Relaxed structures: Fd-3m ZnAl2O4(111) on P63/mmc WSe2(0001)

2 cells of ZnAl2O4(111) on 6 of WSe2(0001), with [1-10] along [1-100]; the film is strained by +0.3% and +0.3% in the plane and −0.1% along its normal. The learned potential PET-MAD placed the film on the substrate, for up to three pairs of terminations. DFT then relaxed up to 6 Å on each side of the interface, with the rest of the substrate held and the rest of the film rigid, and the same atoms of each slab alone.

The interface (32 Al, 64 O, 48 Se, 24 W and 16 Zn atoms), relaxed in r2SCAN+rVV10:
184
Lattice="0 5.7146 0 -9.8979 0 0 0 0 57.6" pbc="T T F"
Se -8.242 0.946 7.123
Se -4.942 0.946 7.123
Se -1.643 0.946 7.123
Se -9.892 3.803 7.123
Se -6.592 3.803 7.123
Se -3.293 3.803 7.123
W -9.894 1.898 8.786
W -6.595 1.898 8.786
W -3.296 1.898 8.786
W -8.245 4.755 8.786
W -4.945 4.755 8.786
W -1.646 4.755 8.786
Se -8.245 0.945 10.447
Se -4.945 0.945 10.447
Se -1.646 0.945 10.447
Se -9.894 3.803 10.447
Se -6.595 3.803 10.447
Se -3.296 3.803 10.447
Se -6.599 1.905 13.763
Se -3.299 1.905 13.763
Se 0 1.905 13.763
Se -8.248 4.762 13.763
Se -4.949 4.762 13.763
Se -1.65 4.762 13.763
W -8.248 0.952 15.429
W -4.949 0.952 15.429
W -1.65 0.952 15.429
W -6.599 3.81 15.429
W -3.299 3.81 15.429
W 0 3.81 15.429
Se -6.599 1.905 17.095
Se -3.299 1.905 17.095
Se 0 1.905 17.095
Se -8.248 4.762 17.095
Se -4.949 4.762 17.095
Se -1.65 4.762 17.095
Se -8.248 0.952 20.304
Se -4.949 0.952 20.304
Se -1.65 0.952 20.304
Se -6.599 3.81 20.304
Se -3.299 3.81 20.304
Se 0 3.81 20.304
W -6.599 1.905 21.971
W -3.299 1.905 21.971
W 0 1.905 21.971
W -8.248 4.762 21.971
W -4.949 4.762 21.971
W -1.65 4.762 21.971
Se -8.248 0.952 23.637
Se -4.949 0.952 23.637
Se -1.65 0.952 23.637
Se -6.599 3.81 23.637
Se -3.299 3.81 23.637
Se 0 3.81 23.637
Se -9.875 0.007 26.901
Se -6.635 0.006 26.921
Se -3.301 0.002 26.928
Se -8.257 2.86 26.932
Se -4.983 2.855 26.869
Se -1.623 2.857 26.902
W -3.326 1.975 28.541
W -5.003 4.721 28.549
W -9.884 1.884 28.597
W -6.602 1.923 28.589
W -8.276 4.756 28.603
W -1.584 4.757 28.559
Se -3.308 0.012 30.085
Se -6.613 0.001 30.23
Se -1.646 2.861 30.219
Se -8.251 2.851 30.311
Se -4.966 2.865 30.274
Se -9.89 5.713 30.304
Al -3.366 0.014 32.459
Zn -6.741 0.012 32.956
Zn -1.635 2.871 32.959
O -4.854 0.012 33.299
O -2.634 1.318 33.289
O -2.632 4.426 33.29
O -0.103 0.013 33.447
O -7.53 1.573 33.353
O -9.806 2.87 33.374
O -7.531 4.167 33.355
O -4.966 2.871 33.489
Al -9.103 1.446 34.309
Al -6.68 2.87 34.312
Al -9.103 4.294 34.312
Al -1.607 0.013 34.504
Al -4.234 1.504 34.503
Al -4.234 4.238 34.503
O -3.352 0.014 35.332
O -8.297 2.869 35.36
O -8.507 0.013 35.509
O -0.799 1.286 35.548
O -0.798 4.454 35.546
O -5.734 1.593 35.557
O -3.512 2.871 35.559
O -5.733 4.147 35.559
Zn -6.706 0.013 36.183
Zn -1.659 2.871 36.213
Al -0.025 0.013 36.752
Al -5.038 2.87 36.784
Zn -3.354 0.014 37.339
Zn -8.312 2.872 37.288
O -1.527 0.008 37.993
O -9.212 1.276 37.991
O -4.271 1.608 37.989
O -6.476 2.865 37.993
O -4.263 4.133 37.991
O -9.22 4.465 37.989
O -6.649 0.009 38.125
O -1.7 2.866 38.125
Al -8.302 0.01 39.088
Al -5.829 1.44 39.087
Al -0.878 1.44 39.088
Al -3.353 2.867 39.088
Al -5.827 4.298 39.088
Al -0.88 4.297 39.087
O -0.058 0.013 40.05
O -5.007 2.87 40.05
O -5.18 0.016 40.181
O -7.385 1.272 40.186
O -2.442 1.602 40.185
O -0.232 2.873 40.181
O -2.436 4.13 40.186
O -7.391 4.459 40.185
Zn -3.35 0.009 40.831
Zn -8.299 2.866 40.831
Al -6.653 0.011 41.413
Al -1.704 2.869 41.413
Zn -0.058 0.014 41.995
Zn -5.007 2.871 41.995
O -8.126 0.008 42.644
O -5.913 1.276 42.642
O -0.971 1.608 42.64
O -3.177 2.865 42.644
O -0.964 4.133 42.642
O -5.92 4.465 42.64
O -3.35 0.009 42.776
O -8.299 2.866 42.776
Al -5.003 0.01 43.74
Al -7.477 1.44 43.739
Al -2.53 1.44 43.738
Al -0.054 2.867 43.74
Al -7.479 4.297 43.738
Al -2.528 4.298 43.739
O -6.656 0.013 44.702
O -1.707 2.87 44.702
O -1.881 0.016 44.833
O -4.086 1.272 44.838
O -9.04 1.602 44.837
O -6.83 2.873 44.833
O -9.035 4.13 44.838
O -4.091 4.459 44.837
Zn -0.044 0.008 45.545
Zn -5.004 2.865 45.526
Al -3.321 0.01 46.059
Al -8.325 2.867 46.082
Zn -6.697 0.009 46.621
Zn -1.65 2.868 46.661
O -4.857 0.009 47.291
O -2.643 1.299 47.257
O -7.534 1.598 47.262
O -9.744 2.867 47.286
O -7.534 4.136 47.264
O -2.643 4.437 47.258
O -0.067 0.007 47.446
O -5.003 2.867 47.546
Al -6.761 2.866 48.346
Al -4.111 1.372 48.362
Al -4.113 4.362 48.363
Al -1.673 0.009 48.526
Al -9.165 1.438 48.513
Al -9.164 4.296 48.514
O -3.379 0.008 49.332
O -8.266 2.866 49.343
O -8.453 0.011 49.406
O -0.832 1.311 49.434
O -0.832 4.421 49.432
O -5.713 1.563 49.625
O -3.492 2.865 49.607
O -5.713 4.17 49.632
Zn -6.738 0.01 49.809
Zn -1.586 2.866 49.887
Al -4.978 2.864 50.469

The strained slab of Fd-3m ZnAl2O4(111) alone (32 Al, 64 O and 16 Zn atoms), relaxed in r2SCAN+rVV10:
112
Lattice="0 5.7146 0 -9.8979 0 0 0 0 32" pbc="T T F"
Al -3.391 0.014 7.029
Zn -6.809 0.014 7.521
Zn -1.591 2.872 7.566
O -2.65 1.346 7.74
O -2.648 4.399 7.74
O -4.893 0.014 7.796
O -7.531 1.571 7.983
O -9.796 2.871 8.011
O -7.531 4.172 7.983
O -0.103 0.014 8.058
O -4.986 2.873 8.069
Al -9.096 1.446 8.915
Al -6.692 2.871 8.903
Al -9.096 4.297 8.915
Al -1.581 0.014 9.088
Al -4.259 1.519 9.057
Al -4.259 4.225 9.058
O -3.349 0.015 9.829
O -8.292 2.871 9.975
O -8.519 0.014 10.122
O -0.82 1.286 10.146
O -3.5 2.872 10.107
O -0.819 4.457 10.144
O -5.72 1.587 10.151
O -5.719 4.156 10.153
Zn -6.715 0.015 10.77
Zn -1.661 2.872 10.805
Al -0.029 0.014 11.348
Al -5.04 2.872 11.368
Zn -3.354 0.016 11.909
Zn -8.314 2.873 11.888
O -1.528 0.009 12.58
O -9.213 1.277 12.578
O -4.272 1.609 12.576
O -6.477 2.866 12.58
O -4.264 4.134 12.578
O -9.221 4.466 12.576
O -6.65 0.01 12.712
O -1.701 2.867 12.712
Al -8.303 0.011 13.676
Al -5.83 1.441 13.674
Al -0.879 1.442 13.675
Al -3.354 2.868 13.676
Al -5.828 4.299 13.675
Al -0.881 4.298 13.674
O -0.059 0.014 14.637
O -5.008 2.872 14.637
O -5.181 0.017 14.769
O -7.386 1.274 14.774
O -2.443 1.603 14.773
O -0.233 2.874 14.769
O -2.437 4.131 14.774
O -7.392 4.46 14.773
Zn -3.351 0.01 15.418
Zn -8.3 2.867 15.418
Al -6.654 0.012 16.001
Al -1.705 2.87 16.001
Zn -0.059 0.015 16.583
Zn -5.008 2.872 16.583
O -8.127 0.009 17.232
O -5.914 1.277 17.23
O -0.972 1.609 17.228
O -3.178 2.866 17.232
O -0.965 4.134 17.23
O -5.921 4.466 17.228
O -3.351 0.01 17.364
O -8.3 2.867 17.364
Al -5.004 0.011 18.327
Al -7.478 1.442 18.327
Al -2.531 1.441 18.326
Al -0.055 2.868 18.327
Al -7.48 4.298 18.326
Al -2.529 4.299 18.327
O -6.657 0.014 19.289
O -1.708 2.872 19.289
O -1.882 0.017 19.421
O -4.087 1.274 19.426
O -9.041 1.603 19.424
O -6.831 2.874 19.421
O -9.036 4.131 19.426
O -4.092 4.46 19.424
Zn -0.045 0.009 20.132
Zn -5.005 2.867 20.114
Al -3.322 0.011 20.646
Al -8.326 2.868 20.67
Zn -6.699 0.011 21.209
Zn -1.651 2.869 21.249
O -2.644 1.3 21.844
O -7.535 1.599 21.85
O -2.644 4.438 21.845
O -4.858 0.01 21.879
O -9.745 2.868 21.874
O -7.535 4.137 21.851
O -0.068 0.009 22.034
O -5.003 2.868 22.134
Al -6.762 2.867 22.933
Al -4.112 1.373 22.95
Al -4.114 4.363 22.951
Al -1.675 0.011 23.113
Al -9.166 1.439 23.101
Al -9.165 4.297 23.101
O -3.38 0.009 23.92
O -8.267 2.867 23.931
O -8.454 0.012 23.994
O -0.833 1.312 24.022
O -0.833 4.422 24.02
O -5.714 1.564 24.213
O -3.493 2.866 24.195
O -5.714 4.172 24.219
Zn -6.739 0.011 24.397
Zn -1.587 2.867 24.475
Al -4.979 2.865 25.057
